Relaxed point defects in Ba3SbN (P63/mmc)

Each is one defect in a periodic cell, named by the atoms that it adds and removes. Nearby atoms may have rearranged, and its site needn't be the most stable one. Unless it was free, the lattice is the bulk crystal's, which may come from another functional.

N in place of one Ba atom (Ba29N11Sb10, charge -3), loosely relaxed in r2SCAN:
50
Lattice="3.7984 -6.5789 6.6751 11.3951 6.5789 0 0 13.1579 6.6751" pbc="T T T"
Ba 1.86 1.317 1.647
Sb 7.908 4.278 1.569
Ba 9.544 7.584 1.594
Ba 5.787 1.296 1.728
N 3.824 5.587 3.068
N 11.44 6.615 3.301
N 3.807 6.919 3.518
Ba 2.037 5.396 4.887
Ba 5.595 5.463 4.937
Ba 9.587 5.505 4.909
Ba 3.778 8.845 4.896
Ba 5.833 -1.09 5.028
Ba 9.354 -1.109 5.018
Sb 11.419 2.137 4.967
Ba 13.226 5.495 5.008
Ba 11.386 8.666 4.992
Sb 7.609 8.774 4.99
Ba 9.383 12.077 4.972
Ba 5.735 12.157 5.03
Sb 11.384 15.331 4.955
Ba 7.605 2.19 5.124
Sb 3.8 2.004 5.199
N 7.627 0.136 6.48
N 11.349 6.535 6.636
N 7.565 13.209 6.642
N 3.792 6.45 6.681
Ba 1.981 7.508 8.205
Ba 5.604 7.606 8.205
Ba 9.399 0.448 8.323
Ba 5.803 0.489 8.312
Ba 3.892 4.331 8.306
Sb 14.9 4.259 8.335
Sb 7.561 4.432 8.314
Ba 11.218 4.377 8.34
Ba 9.538 7.639 8.312
Ba 13.204 7.556 8.319
Sb 11.383 10.913 8.325
Sb 3.815 11.003 8.319
Ba 7.521 11.107 8.302
Ba 11.567 17.69 8.29
Ba 9.469 14.187 8.365
N 7.571 13.165 9.947
N 3.807 6.56 9.984
N 11.346 6.55 9.995
Sb 7.591 8.742 11.532
Ba 5.653 5.582 11.612
Ba 3.777 8.696 11.57
Ba 11.415 8.697 11.649
Ba 13.413 12.066 11.646
N 3.87 6.658 13.314

N in place of one Ba atom (Ba29N11Sb10, charge -5), loosely relaxed in r2SCAN:
50
Lattice="3.7984 -6.5789 6.6751 11.3951 6.5789 0 0 13.1579 6.6751" pbc="T T T"
Ba 4.982 5.349 1.508
Ba 2.004 1.69 1.569
Sb 8.163 4.292 1.638
Ba 11.703 4.746 1.634
Ba 9.533 7.684 1.615
Ba 5.534 1.47 2.019
N 3.711 3.371 2.402
N 7.717 0.165 3.344
N 3.87 6.676 3.397
N 11.347 6.714 3.375
Ba 2.348 4.752 4.033
Ba 9.437 -0.904 4.84
Sb 11.449 2.257 4.858
Ba 9.582 5.556 4.913
Ba 3.831 8.645 4.865
Sb 11.414 15.449 4.916
Ba 5.608 5.548 5.012
Ba 13.215 5.605 5.045
Ba 9.467 12.143 5.027
Ba 7.715 2.209 5.122
Ba 11.339 8.699 5.082
Sb 7.619 8.857 5.138
Ba 5.747 12.189 5.14
Ba 5.775 -1.104 5.322
Sb 3.873 1.917 5.593
N 15.11 0.121 6.55
N 7.481 0.172 6.498
N 7.669 13.218 6.632
N 11.33 6.598 6.695
N 3.99 6.66 6.675
Ba 1.961 7.547 8.035
Sb 14.831 4.409 8.305
Ba 3.77 4.521 8.26
Ba 5.633 7.785 8.29
Ba 9.472 14.302 8.321
Ba 6.072 1.292 8.385
Ba 11.16 4.431 8.405
Sb 7.525 4.616 8.358
Ba 13.209 7.613 8.43
Ba 9.539 7.709 8.395
Sb 11.359 11.002 8.386
Sb 3.842 11.116 8.358
Ba 7.452 11.283 8.4
N 3.763 6.666 9.936
N 11.322 6.566 10.054
Ba 3.698 8.75 11.531
Ba 5.592 5.669 11.62
Sb 7.636 8.825 11.561
Ba 13.359 12.141 11.649
Ba 11.369 8.724 11.763

N in place of one Ba atom (Ba29N11Sb10, charge -2, atomic moments summing to 0.6 μB), loosely relaxed in r2SCAN:
50
Lattice="3.7984 -6.5789 6.6751 11.3951 6.5789 0 0 13.1579 6.6751" pbc="T T T"
Ba 1.868 1.307 1.641
Sb 7.889 4.292 1.569
Ba 9.57 7.601 1.603
Ba 5.793 1.289 1.724
N 3.816 5.624 2.99
N 11.455 6.611 3.293
N 3.807 6.868 3.522
Ba 1.966 5.415 4.911
Ba 9.608 5.479 4.904
Sb 11.398 15.312 4.941
Ba 5.839 -1.109 5.04
Ba 9.343 -1.139 5.039
Sb 11.42 2.116 4.977
Ba 5.645 5.44 4.969
Ba 13.237 5.503 5.011
Sb 7.6 8.745 4.98
Ba 11.384 8.662 4.981
Ba 3.785 8.828 4.992
Ba 9.37 12.066 4.968
Ba 5.726 12.167 5.024
Ba 7.629 2.163 5.111
Sb 3.805 2.043 5.193
N 7.628 0.137 6.546
N 3.788 6.485 6.595
N 11.352 6.54 6.63
N 7.556 13.204 6.649
Ba 1.972 7.53 8.247
Ba 5.616 7.6 8.245
Ba 9.467 0.522 8.307
Ba 5.742 0.569 8.284
Sb 14.926 4.294 8.334
Ba 3.87 4.353 8.306
Sb 7.557 4.394 8.295
Ba 11.22 4.395 8.328
Ba 9.524 7.619 8.305
Ba 13.198 7.553 8.322
Sb 11.394 10.922 8.297
Sb 3.817 10.987 8.31
Ba 7.524 11.101 8.317
Ba 11.571 17.689 8.286
Ba 9.452 14.191 8.367
N 3.799 6.56 9.954
N 11.339 6.551 9.997
N 7.571 13.154 9.976
Sb 7.588 8.728 11.516
Ba 5.643 5.572 11.608
Ba 3.777 8.695 11.584
Ba 11.41 8.689 11.654
Ba 13.402 12.064 11.659
N 3.873 6.647 13.296

Sb in place of one Ba atom (Ba29N10Sb11, charge +1), loosely relaxed in r2SCAN:
50
Lattice="3.7984 -6.5789 6.6751 11.3951 6.5789 0 0 13.1579 6.6751" pbc="T T T"
Ba 1.948 1.243 1.64
Ba 11.517 4.556 1.638
Ba 9.677 7.7 1.631
Ba 5.746 1.304 1.701
Sb 7.7 4.42 1.723
Sb 3.622 4.999 1.664
N 3.754 6.409 3.174
N 11.451 6.619 3.324
N 7.603 -0.033 3.453
Ba 5.571 5.269 4.935
Sb 7.562 8.719 4.93
Sb 11.446 15.3 4.946
Ba 5.699 -1.151 4.991
Ba 1.903 5.389 4.97
Ba 9.556 5.519 4.951
Ba 13.213 5.515 5.003
Ba 3.811 8.602 4.974
Ba 11.394 8.656 5.022
Ba 9.36 12.058 5.042
Ba 7.673 2.005 5.074
Sb 11.381 2.132 5.081
Ba 5.729 12.135 5.062
Sb 3.833 2.073 5.152
N 3.764 6.508 6.551
N 11.389 6.565 6.672
N 7.581 13.208 6.723
N 7.544 -0.173 6.833
Ba 5.636 7.572 8.244
Sb 3.905 -2.12 8.335
Sb 7.585 4.322 8.297
Ba 3.723 4.462 8.341
Ba 11.309 4.488 8.348
Ba 1.962 7.648 8.275
Ba 9.537 7.66 8.349
Sb 3.803 10.96 8.278
Ba 9.603 1.031 8.365
Ba 5.616 1.23 8.355
Ba 13.193 7.625 8.356
Sb 11.363 10.96 8.354
Ba 7.476 11.091 8.367
Ba 9.433 14.196 8.423
N 3.771 6.573 9.943
N 11.38 6.576 10.028
Sb 7.586 8.702 11.545
Ba 5.644 5.509 11.639
Ba 3.828 8.679 11.571
Ba 11.454 8.668 11.689
Ba 9.382 11.875 11.741
Ba 13.377 12.11 11.696
N 3.857 6.634 13.305

Sb in place of one Ba atom (Ba29N10Sb11, charge -1), loosely relaxed in r2SCAN:
50
Lattice="3.7984 -6.5789 6.6751 11.3951 6.5789 0 0 13.1579 6.6751" pbc="T T T"
Ba 1.888 1.487 1.645
Ba 11.641 4.616 1.639
Sb 3.798 4.994 1.645
Ba 9.636 7.675 1.6
Sb 8.019 4.349 1.683
Ba 5.79 1.404 1.779
N 3.818 6.48 3.215
N 11.468 6.668 3.329
N 7.602 -0.028 3.477
Ba 1.973 5.31 4.821
Ba 3.794 8.567 4.831
Ba 5.61 5.28 4.907
Ba 9.589 5.483 4.886
Sb 11.444 15.293 4.933
Sb 11.407 2.119 5.043
Sb 7.529 8.715 4.971
Ba 11.289 8.666 5.037
Ba 9.347 12.063 5.001
Ba 5.756 -1.16 5.07
Ba 9.418 -1.246 5.109
Sb 3.819 2.072 5.143
Ba 13.207 5.556 5.06
Ba 5.721 12.151 5.145
Ba 7.695 2.002 5.192
N 3.772 6.474 6.526
N 11.308 6.585 6.681
N 7.609 -0.08 6.785
N 7.549 13.238 6.752
Ba 1.954 7.571 8.178
Ba 5.605 7.595 8.173
Ba 5.557 0.918 8.329
Sb 7.507 4.317 8.297
Ba 3.772 4.412 8.333
Sb 3.861 10.974 8.321
Sb 11.357 10.957 8.348
Ba 9.678 0.847 8.375
Sb 14.803 4.398 8.394
Ba 11.207 4.459 8.378
Ba 9.476 7.639 8.37
Ba 13.13 7.606 8.368
Ba 7.532 11.132 8.395
Ba 9.458 14.229 8.452
N 3.784 6.572 9.922
N 11.307 6.596 10.057
Ba 3.753 8.691 11.526
Ba 5.664 5.578 11.624
Sb 7.581 8.737 11.577
Ba 11.451 8.678 11.718
Ba 13.418 12.091 11.7
N 3.896 6.682 13.291

Sb in place of one Ba atom (Ba29N10Sb11, charge -3), relaxed in r2SCAN:
50
Lattice="3.7984 -6.5789 6.6751 11.3951 6.5789 0 0 13.1579 6.6751" pbc="T T T"
Ba 1.88 1.503 1.55
Ba 11.65 4.628 1.645
Ba 9.603 7.651 1.628
Ba 5.771 1.411 1.813
Sb 8.044 4.326 1.769
N 11.476 6.68 3.341
N 7.584 -0.028 3.473
N 3.835 7.027 3.478
Ba 2.174 5.358 4.553
Ba 5.542 5.425 4.808
Ba 9.599 5.498 4.926
Ba 13.241 5.578 5.039
Ba 11.377 8.699 5.03
Sb 7.577 8.754 5.041
Ba 3.791 8.867 5.031
Ba 9.378 12.058 5.043
Sb 11.402 15.309 4.986
Ba 5.747 -1.212 5.094
Sb 11.395 2.119 5.054
Ba 5.711 12.2 5.114
Ba 7.672 1.982 5.244
Sb 3.845 2.053 5.201
N 3.769 6.441 6.615
N 11.366 6.567 6.678
N 7.628 -0.105 6.795
N 7.532 13.258 6.752
Sb 7.571 -2.006 7.876
Ba 1.912 7.45 8.121
Ba 3.804 4.375 8.248
Ba 5.599 7.573 8.187
Sb 7.523 4.367 8.254
Ba 9.519 7.664 8.347
Ba 5.74 0.85 8.429
Ba 11.203 4.451 8.377
Ba 13.183 7.57 8.389
Sb 11.344 10.925 8.378
Sb 3.831 11.034 8.384
Ba 7.481 11.132 8.375
Ba 9.517 0.722 8.48
Sb 14.771 4.373 8.468
Ba 9.446 14.204 8.507
N 3.737 6.549 9.958
N 11.34 6.593 10.08
Sb 7.535 8.572 11.279
Ba 3.71 8.682 11.478
Ba 5.63 5.594 11.577
Ba 11.439 8.682 11.732
Ba 13.393 12.072 11.697
Ba 9.363 11.832 11.768
N 3.861 6.687 13.291

Sb in place of one Ba atom (Ba29N10Sb11, charge -5), relaxed in r2SCAN:
50
Lattice="3.7984 -6.5789 6.6751 11.3951 6.5789 0 0 13.1579 6.6751" pbc="T T T"
Ba 1.876 1.445 1.601
Sb 8.102 4.332 1.58
Ba 11.66 4.619 1.616
Ba 9.59 7.628 1.575
Sb 3.958 4.094 1.66
Ba 5.692 1.15 1.847
N 7.594 -0.038 3.438
N 11.439 6.65 3.351
N 3.84 7.071 3.483
Ba 2.175 5.332 4.521
Ba 5.519 5.482 4.676
Ba 9.596 5.52 4.897
Sb 11.384 15.313 4.945
Sb 11.431 2.172 4.988
Ba 7.579 2.324 5.022
Ba 11.393 8.671 5.034
Sb 7.579 8.757 5.015
Ba 3.732 8.9 4.965
Ba 13.241 5.54 5.076
Ba 5.73 12.142 5.123
Ba 9.381 12.075 5.076
Ba 9.274 -1.158 5.416
Ba 5.905 -1.098 5.374
Sb 3.768 1.953 5.392
N 7.639 0.512 6.556
N 3.764 6.434 6.588
N 11.335 6.557 6.681
N 7.564 13.183 6.721
Ba 1.918 7.43 8.085
Ba 5.611 7.561 8.108
Ba 3.842 4.352 8.205
Ba 5.823 0.724 8.336
Sb 7.531 4.453 8.288
Ba 9.424 0.721 8.352
Sb 14.759 4.338 8.447
Ba 11.188 4.438 8.385
Ba 13.194 7.562 8.429
Ba 9.52 7.655 8.371
Sb 11.36 10.917 8.372
Sb 3.847 10.997 8.382
Ba 7.524 11.1 8.512
Ba 9.433 14.16 8.555
N 3.761 6.567 9.908
N 11.307 6.568 10.079
Sb 7.526 8.598 11.316
Ba 5.612 5.607 11.541
Ba 3.757 8.684 11.458
Ba 13.368 12.083 11.639
Ba 11.368 8.679 11.8
N 3.828 6.66 13.242

Sb in place of one Ba atom (Ba29N10Sb11, charge -2, atomic moments summing to 0.5 μB), relaxed in r2SCAN:
50
Lattice="3.7984 -6.5789 6.6751 11.3951 6.5789 0 0 13.1579 6.6751" pbc="T T T"
Sb 3.79 4.681 1.271
Ba 1.873 1.48 1.609
Ba 9.601 7.653 1.636
Ba 11.651 4.618 1.656
Ba 5.768 1.425 1.773
Sb 8.018 4.347 1.755
N 11.467 6.671 3.349
N 7.594 -0.012 3.446
N 3.825 6.807 3.382
Ba 2.091 5.333 4.658
Ba 5.57 5.374 4.853
Ba 9.592 5.506 4.926
Ba 5.747 -1.17 5.036
Ba 3.791 8.733 4.96
Sb 7.549 8.736 5.016
Ba 11.328 8.682 5.048
Ba 9.372 12.074 5.028
Sb 11.423 15.298 4.966
Sb 11.401 2.118 5.052
Ba 13.214 5.566 5.06
Ba 5.715 12.181 5.123
Ba 7.68 1.993 5.194
Sb 3.84 2.066 5.165
N 3.878 -6.469 6.638
N 3.783 6.462 6.601
N 11.339 6.579 6.696
N 7.537 13.251 6.747
N 7.621 -0.112 6.758
Ba 1.936 7.498 8.154
Ba 5.598 7.586 8.206
Sb 7.52 4.338 8.282
Ba 3.79 4.391 8.292
Ba 9.573 0.751 8.438
Ba 5.677 0.855 8.389
Ba 11.195 4.446 8.383
Sb 14.788 4.382 8.449
Ba 13.164 7.59 8.388
Ba 9.498 7.654 8.363
Sb 11.352 10.939 8.363
Sb 3.841 11.003 8.358
Ba 7.505 11.134 8.367
Ba 9.463 14.22 8.451
N 3.768 6.555 9.965
N 11.322 6.597 10.07
Sb 7.561 8.667 11.427
Ba 3.721 8.684 11.518
Ba 5.646 5.587 11.624
Ba 11.441 8.679 11.719
Ba 9.409 11.91 11.714
Ba 13.416 12.077 11.71

Sb in place of one Ba atom (Ba29N10Sb11, charge -4, atomic moments summing to 0.5 μB), loosely relaxed in r2SCAN:
50
Lattice="3.7984 -6.5789 6.6751 11.3951 6.5789 0 0 13.1579 6.6751" pbc="T T T"
Ba 1.882 1.464 1.58
Sb 3.942 4.257 1.607
Sb 8.09 4.335 1.631
Ba 11.69 4.633 1.621
Ba 9.606 7.648 1.586
Ba 5.724 1.215 1.846
N 11.448 6.667 3.342
N 7.564 -0.004 3.441
N 3.818 7.006 3.443
Ba 2.145 5.318 4.501
Ba 5.511 5.406 4.686
Ba 9.603 5.508 4.902
Ba 7.628 2.218 5.045
Sb 11.42 2.151 5.001
Ba 13.238 5.539 5.048
Sb 7.572 8.739 5.007
Ba 11.366 8.677 5.043
Ba 3.754 8.824 5.028
Sb 11.393 15.303 4.963
Ba 5.725 12.131 5.136
Ba 9.371 12.058 5.081
Ba 9.295 -1.223 5.349
Sb 3.79 1.994 5.309
Ba 5.863 -1.156 5.367
N 7.615 0.349 6.622
N 3.759 6.457 6.574
N 11.35 6.557 6.677
N 7.551 13.189 6.732
Ba 1.916 7.448 8.111
Ba 5.605 7.56 8.125
Ba 3.786 4.387 8.197
Sb 7.531 4.395 8.269
Ba 9.452 0.797 8.38
Ba 5.797 0.942 8.363
Ba 11.213 4.447 8.382
Sb 14.799 4.374 8.43
Ba 9.524 7.645 8.365
Ba 13.177 7.582 8.425
Sb 11.341 10.908 8.386
Sb 3.847 10.995 8.369
Ba 7.52 11.103 8.514
Ba 9.436 14.167 8.532
N 3.763 6.555 9.914
N 11.317 6.559 10.077
Sb 7.539 8.609 11.335
Ba 3.742 8.684 11.45
Ba 5.618 5.581 11.555
Ba 13.378 12.073 11.653
Ba 11.383 8.67 11.775
N 3.847 6.675 13.252

Ba in place of one N atom (Ba31N9Sb10, charge +1), loosely relaxed in r2SCAN:
50
Lattice="3.7984 -6.5789 6.6751 11.3951 6.5789 0 0 13.1579 6.6751" pbc="T T T"
Ba 3.76 4.444 1.569
Sb 7.536 4.377 1.714
Ba 2.069 1.146 2.038
Ba 9.299 7.706 1.994
Ba 11.421 4.169 2.083
N 11.402 6.537 3.164
N 3.774 6.582 3.301
Ba 5.632 5.5 4.845
Ba 7.597 2.123 4.943
Ba 1.957 5.496 4.872
Ba 3.807 8.683 4.906
Ba 9.401 -1.079 5.003
Ba 5.738 -1.017 4.96
Sb 3.783 2.205 5.035
Sb 11.36 2.196 5.04
Sb 7.592 8.766 5.02
Ba 9.446 12.104 5.041
Sb 11.422 15.39 4.997
Ba 9.521 5.517 5.128
Ba 11.372 8.699 5.096
Ba 5.803 12.111 5.075
Ba 13.225 5.519 5.183
N 7.594 -0.015 6.65
N 3.794 6.57 6.668
N 11.396 6.595 6.658
Ba 0.01 13.126 6.657
N 7.602 13.176 6.675
Ba 1.972 7.648 8.145
Ba 3.825 4.45 8.198
Ba 5.673 7.652 8.192
Sb 3.771 -2.219 8.334
Ba 5.742 1.053 8.278
Ba 9.396 1.054 8.255
Sb 7.602 4.393 8.285
Sb 3.841 10.952 8.312
Sb 11.41 10.96 8.28
Ba 5.793 14.24 8.329
Ba 11.389 4.473 8.422
Ba 13.233 7.663 8.445
Ba 7.597 11.035 8.385
Ba 9.458 14.178 8.362
Ba 9.558 7.664 8.473
N 11.413 6.583 10.021
N 7.601 13.157 9.998
N 3.803 6.605 10.152
Ba 5.899 5.44 11.295
Ba 3.783 8.964 11.275
Ba 13.131 12 11.27
Sb 7.654 8.776 11.619
Ba 11.428 8.712 11.757

Ba in place of one N atom (Ba31N9Sb10, charge +3, atomic moments summing to 0.7 μB), relaxed in r2SCAN:
50
Lattice="3.7984 -6.5789 6.6751 11.3951 6.5789 0 0 13.1579 6.6751" pbc="T T T"
Ba 3.78 4.416 1.605
Ba 5.805 1.108 1.726
Sb 7.735 4.372 1.778
Ba 1.97 1.053 1.943
Ba 9.507 7.749 1.981
Ba 11.567 4.248 2.522
N 3.89 6.521 3.273
N 11.442 6.588 3.344
Sb 0.197 8.599 4.727
Ba 4.018 8.674 4.672
Ba 2.051 5.422 4.824
Ba 5.686 5.438 4.944
Ba 9.369 -1.186 5.032
Ba 5.769 -1.017 4.96
Ba 7.699 2.105 5.01
Sb 3.86 2.183 5.023
Sb 7.652 8.8 5.015
Ba 9.472 12.141 5.017
Ba 11.435 8.757 5.129
Ba 5.804 12.151 5.126
Ba 9.516 5.638 5.277
Ba 13.316 5.622 5.409
Sb 11.391 2.46 5.471
Ba 10.295 17.865 6.06
N 7.661 -0.062 6.641
N 3.882 6.634 6.621
N 7.619 13.208 6.714
N 11.4 6.665 6.763
Ba 2.056 7.991 7.601
Sb 11.333 10.971 8.071
Ba 9.527 0.943 8.232
Ba 5.792 1.056 8.246
Ba 5.658 7.667 8.214
Ba 3.758 4.524 8.311
Ba 7.606 11.052 8.342
Ba 9.405 14.172 8.318
Sb 3.829 -2.244 8.37
Sb 7.565 4.437 8.356
Sb 3.793 10.999 8.383
Ba 11.336 4.498 8.52
Ba 9.552 7.716 8.47
Ba 13.211 7.737 8.498
N 7.649 13.16 10.014
N 11.381 6.68 10.082
N 3.761 6.511 10.281
Ba 12.586 13.015 10.436
Ba 5.877 5.513 11.411
Ba 3.896 8.836 11.546
Sb 7.571 8.754 11.703
Ba 11.352 8.758 11.714

Ba in place of one N atom (Ba31N9Sb10, charge +5), relaxed in r2SCAN:
50
Lattice="3.7984 -6.5789 6.6751 11.3951 6.5789 0 0 13.1579 6.6751" pbc="T T T"
Sb 7.925 4.459 1.418
Ba 3.7 4.457 1.572
Ba 1.981 1.132 2.023
Ba 9.403 7.75 2.008
Ba 11.351 4.164 2.749
N 7.552 0.047 3.304
N 3.822 6.526 3.305
N 11.407 6.597 3.257
Ba 3.803 8.709 4.712
Sb 11.482 15.111 4.773
Ba 5.681 -0.961 4.908
Ba 2.015 5.407 4.87
Ba 9.243 -1.107 5.041
Ba 7.602 2.14 4.992
Sb 3.809 2.197 4.983
Ba 5.595 5.472 4.952
Sb 7.597 8.775 4.987
Ba 9.523 12.098 4.997
Ba 11.395 8.756 5.14
Ba 5.965 12.069 5.101
Ba 9.439 5.665 5.337
Sb 11.433 2.243 5.419
Ba 13.296 5.633 5.355
Ba 11.369 17.986 6.264
N 7.542 0.008 6.631
N 11.38 6.651 6.712
N 7.657 13.195 6.692
N 3.833 6.651 6.754
Ba 1.872 7.756 7.84
Ba 5.713 7.871 7.943
Sb 3.492 11.003 8.126
Ba 5.696 1.049 8.22
Sb 11.409 11.028 8.235
Sb 3.8 -2.297 8.286
Ba 9.423 1.015 8.261
Sb 7.585 4.449 8.25
Ba 9.425 14.206 8.33
Ba 5.808 14.305 8.281
Ba 7.663 11.095 8.373
Ba 11.363 4.492 8.452
Ba 3.836 4.562 8.485
Ba 9.61 7.746 8.528
Ba 13.253 7.713 8.45
N 11.44 6.628 10.048
N 3.795 6.36 10.816
Ba 12.646 12.42 11.14
Ba 6.346 5.783 11.171
Ba 3.805 8.891 11.445
Sb 7.559 8.886 11.638
Ba 11.491 8.73 11.72

Ba in place of one N atom (Ba31N9Sb10, charge +2, atomic moments summing to 1.1 μB), relaxed in r2SCAN:
50
Lattice="3.7984 -6.5789 6.6751 11.3951 6.5789 0 0 13.1579 6.6751" pbc="T T T"
Ba 3.805 4.426 1.615
Ba 5.818 1.095 1.734
Sb 7.637 4.353 1.896
Ba 9.528 7.683 1.909
Ba 1.98 1.096 1.951
Ba 11.744 4.244 2.571
N 3.877 6.533 3.269
N 11.464 6.646 3.34
Sb 0.185 8.631 4.635
Ba 3.997 8.675 4.675
Ba 2.027 5.453 4.827
Ba 9.423 -1.155 5.027
Ba 5.805 -1.042 4.966
Ba 7.707 2.105 5.011
Sb 3.847 2.182 5.043
Ba 5.665 5.444 4.973
Sb 7.656 8.802 4.982
Ba 9.469 12.167 4.996
Ba 11.414 8.764 5.103
Ba 5.789 12.151 5.124
Ba 9.523 5.623 5.215
Sb 11.385 2.415 5.441
Ba 13.324 5.641 5.437
Ba 10.163 17.776 6.323
N 7.682 -0.076 6.637
N 3.835 6.654 6.598
N 11.38 6.651 6.748
N 7.619 13.206 6.7
Ba 1.981 8.008 7.603
Sb 11.319 10.99 8.069
Ba 5.784 1.047 8.234
Ba 5.614 7.678 8.234
Ba 9.524 0.957 8.253
Sb 7.565 4.436 8.333
Ba 3.735 4.53 8.302
Ba 7.63 11.055 8.332
Ba 9.43 14.185 8.313
Sb 3.822 -2.251 8.359
Ba 9.52 7.685 8.439
Sb 3.836 11.004 8.395
Ba 11.345 4.499 8.503
Ba 13.172 7.793 8.495
N 7.668 13.156 10.012
N 11.355 6.682 10.069
N 3.893 6.577 10.159
Ba 12.749 12.93 10.502
Ba 5.802 5.463 11.419
Ba 3.903 8.821 11.545
Sb 7.573 8.751 11.708
Ba 11.313 8.758 11.701

Ba in place of one N atom (Ba31N9Sb10, charge +4, atomic moments summing to 0.3 μB), loosely relaxed in r2SCAN:
50
Lattice="3.7984 -6.5789 6.6751 11.3951 6.5789 0 0 13.1579 6.6751" pbc="T T T"
Sb 7.908 4.48 1.367
Ba 3.75 4.469 1.578
Ba 1.925 1.125 1.971
Ba 9.492 7.742 1.956
Ba 11.423 4.289 2.615
N 7.543 0.056 3.311
N 3.856 6.522 3.309
N 11.407 6.64 3.4
Ba 3.81 8.716 4.743
Sb 11.537 14.936 4.754
Ba 5.676 -0.977 4.915
Ba 2.051 5.351 4.865
Ba 9.244 -1.114 5.031
Ba 7.59 2.144 4.99
Sb 3.833 2.198 5.005
Ba 5.635 5.493 4.96
Sb 7.596 8.783 5.019
Ba 9.51 12.047 5.023
Ba 5.939 12.06 5.097
Ba 11.405 8.766 5.171
Sb 11.352 2.384 5.338
Ba 9.467 5.666 5.328
Ba 13.298 5.629 5.358
Ba 11.171 17.867 6.079
N 7.561 0.01 6.635
N 3.855 6.635 6.729
N 7.645 13.191 6.7
N 11.393 6.654 6.753
Ba 1.92 7.737 7.882
Ba 5.698 7.821 8.019
Sb 3.562 10.988 8.15
Ba 5.714 1.043 8.241
Sb 3.816 -2.243 8.322
Ba 9.436 1.034 8.271
Sb 7.591 4.465 8.328
Sb 11.392 11.024 8.264
Ba 9.409 14.235 8.332
Ba 5.791 14.286 8.286
Ba 3.835 4.528 8.429
Ba 7.637 11.09 8.373
Ba 11.372 4.499 8.461
Ba 9.606 7.733 8.528
Ba 13.265 7.692 8.47
N 11.442 6.619 10.069
N 3.727 6.326 10.592
Ba 12.578 12.607 11.08
Ba 6.266 5.839 11.281
Ba 3.828 8.799 11.575
Sb 7.601 8.906 11.624
Ba 11.476 8.73 11.716

Ba in place of one Sb atom (Ba31N10Sb9, charge +1, atomic moments summing to 0.7 μB), relaxed in r2SCAN:
50
Lattice="3.7984 -6.5789 6.6751 11.3951 6.5789 0 0 13.1579 6.6751" pbc="T T T"
Ba 1.956 0.798 1.648
Ba 4.083 4.518 1.643
Ba 9.521 7.419 1.613
Sb 7.66 4.354 1.664
N 11.413 6.491 3.332
N 3.885 6.624 3.326
Sb 3.766 2.249 4.882
Sb 11.403 15.286 4.948
Ba 5.812 -0.99 4.991
Ba 9.457 -1.023 4.971
Ba 7.645 2.142 4.994
Sb 11.418 2.175 5.012
Ba 5.676 5.541 4.996
Ba 9.567 5.492 4.988
Ba 13.187 5.51 5.041
Ba 2.047 5.552 5.014
Ba 11.364 8.626 5.027
Ba 3.847 8.701 5.021
Sb 7.625 8.803 4.951
Ba 5.706 12.146 5.04
Ba 9.346 12.144 5.079
N 7.651 0.057 6.661
N 3.833 6.576 6.672
N 11.346 6.616 6.693
N 0.018 13.068 6.656
N 7.549 13.169 6.701
Ba 3.842 -2.233 8.343
Ba 9.506 1.138 8.345
Ba 5.907 1.208 8.341
Ba 3.802 4.437 8.29
Sb 7.556 4.428 8.328
Ba 1.958 7.59 8.322
Ba 5.634 7.616 8.344
Sb 3.82 10.899 8.335
Sb 11.348 11.013 8.341
Ba 9.423 14.206 8.336
Ba 11.139 4.538 8.395
Ba 9.486 7.714 8.352
Ba 13.074 7.836 8.365
Ba 7.555 11.053 8.365
Ba 5.746 14.24 8.372
Ba 11.429 17.515 8.359
N 3.798 6.527 9.976
N 11.321 6.641 10.026
N 7.599 13.168 10.002
Ba 5.617 5.439 11.643
Ba 3.799 8.587 11.598
Ba 13.377 12.011 11.645
Ba 11.33 8.712 11.711
Sb 7.571 8.786 11.721

Ba in place of one Sb atom (Ba31N10Sb9, charge +3), relaxed in r2SCAN:
50
Lattice="3.7984 -6.5789 6.6751 11.3951 6.5789 0 0 13.1579 6.6751" pbc="T T T"
Ba 1.945 0.816 1.59
Ba 4.052 4.505 1.645
Ba 9.498 7.368 1.607
Sb 7.639 4.34 1.668
N 11.399 6.508 3.306
N 3.85 6.593 3.327
Ba 5.853 -1.009 4.908
Ba 13.163 5.53 4.873
Sb 7.653 8.817 4.897
Sb 11.405 15.249 4.88
Ba 9.481 -1.036 4.988
Sb 3.784 2.143 5.017
Ba 7.648 2.131 5.011
Ba 5.675 5.529 4.994
Ba 9.547 5.494 4.985
Ba 3.846 8.706 5.016
Ba 5.702 12.132 5.036
Sb 11.466 2.212 5.08
Ba 2.054 5.554 5.083
Ba 11.368 8.615 5.079
Ba 9.331 12.162 5.132
N 0.022 13.06 6.64
N 7.642 0.021 6.665
N 3.825 6.574 6.662
N 11.368 6.615 6.677
N 7.561 13.167 6.694
Ba 5.967 1.288 8.349
Ba 3.815 4.442 8.304
Sb 7.573 4.447 8.32
Ba 1.95 7.609 8.324
Ba 5.625 7.633 8.314
Sb 3.804 10.907 8.31
Sb 11.336 11.017 8.344
Ba 11.42 17.506 8.29
Ba 3.692 -2.046 8.352
Ba 9.532 1.095 8.354
Ba 11.094 4.537 8.363
Ba 9.458 7.704 8.38
Ba 13.028 7.924 8.388
Ba 7.569 11.037 8.353
Ba 5.759 14.242 8.353
Ba 9.42 14.212 8.365
N 3.798 6.554 9.97
N 11.332 6.636 10.013
N 7.618 13.161 10.005
Ba 5.637 5.446 11.623
Ba 3.808 8.585 11.558
Ba 13.37 12.02 11.62
Ba 11.333 8.722 11.715
Sb 7.552 8.797 11.739
